Relaxed point defects in LaNi4Cd (F-43m)

Each is one defect in a periodic cell, named by the atoms that it adds and removes. Nearby atoms may have rearranged, and its site needn't be the most stable one. Unless it was free, the lattice is the bulk crystal's, which may come from another functional.

One interstitial H atom (Cd8HLa8Ni32, net moment 5.6 μB), relaxed in r2SCAN with the lattice free:
49
Lattice="7.1377 0 -7.1377 -7.1377 -7.1377 0 0 7.1377 -7.1377" pbc="T T T"
Cd 1.794 1.773 -12.496
Cd 5.363 5.341 -12.496
Ni 0.887 -0.892 -11.592
Ni -0.871 0.865 -11.592
Ni 4.459 2.68 -11.592
Ni 2.702 4.438 -11.592
La 0.011 3.556 -10.71
La 3.585 7.12 -10.718
Ni -0.871 -0.892 -9.835
Ni 0.889 0.867 -9.833
Ni 2.7 2.678 -9.833
Ni 4.459 4.438 -9.835
Cd 1.794 -1.797 -8.927
Cd -1.775 1.773 -8.927
Cd 5.363 1.773 -8.927
Cd 1.794 5.342 -8.927
Ni 0.835 -4.405 -7.968
Ni -0.882 -2.688 -8.017
Ni -2.667 -0.904 -8.017
Ni 4.459 -0.892 -8.02
Ni -4.384 0.813 -7.968
Ni 2.7 0.867 -8.022
Ni 0.889 2.678 -8.022
Ni -0.871 4.438 -8.02
La 0.011 -0.01 -7.144
La -3.553 3.563 -7.137
La 3.577 3.556 -7.144
La 0.004 7.12 -7.137
Ni -0.882 -4.455 -6.251
Ni 0.884 -2.688 -6.251
Ni -4.433 -0.904 -6.251
Ni 2.702 -0.892 -6.262
Ni -2.667 0.862 -6.251
Ni 4.459 0.865 -6.262
Ni -0.871 2.68 -6.262
Ni 0.887 4.438 -6.262
Cd -1.775 -1.796 -5.358
Cd 1.794 1.773 -5.358
Ni -2.667 -4.455 -4.466
Ni -4.433 -2.688 -4.466
Ni 0.884 -0.904 -4.466
Ni -0.882 0.862 -4.466
La -3.56 -0.01 -3.573
La 0.004 3.563 -3.58
Ni -4.384 -4.405 -2.749
Ni -2.667 -2.688 -2.7
Ni -0.882 -0.904 -2.7
Ni 0.835 0.813 -2.749
H -5.343 -5.365 -1.79
